Relaxed structures: Cu3PAs

In Cu3PAs, every As atom was replaced by Sb or Bi. Each began in the structure of Cu3PAs, and the atoms and the lattice relaxed within its symmetry.

Cu3PAs (Pmm2), relaxed in PBEsol (GPAW):
{"group": "Pmm2", "cell": {"a": 3.749, "b": 3.875, "c": 5.468}, "sites": [["As", "1c", 0.5, 0, 0.863], ["Cu", "1a", 0, 0, 0.1508], ["Cu", "1d", 0.5, 0.5, 0.1329], ["Cu", "1d", 0.5, 0.5, 0.6145], ["P", "1b", 0, 0.5, 0.3826]]}

Cu3PBi (Pmm2), relaxed in PBEsol (GPAW):
{"group": "Pmm2", "cell": {"a": 3.263, "b": 3.86, "c": 6.995}, "sites": [["Bi", "1b", 0, 0.5, 0.1361], ["Cu", "1a", 0, 0, 0.8546], ["Cu", "1d", 0.5, 0.5, 0.4465], ["Cu", "1d", 0.5, 0.5, 0.8027], ["P", "1c", 0.5, 0, 0.6163]]}

Cu3PSb (Pmm2), held on the lattice of Cu3PAs, relaxed in PBEsol (GPAW):
{"group": "Pmm2", "cell": {"a": 3.748, "b": 3.875, "c": 5.468}, "sites": [["Cu", "1a", 0, 0, 0.1724], ["Cu", "1d", 0.5, 0.5, 0.1446], ["Cu", "1d", 0.5, 0.5, 0.5895], ["P", "1b", 0, 0.5, 0.3854], ["Sb", "1c", 0.5, 0, 0.8521]]}
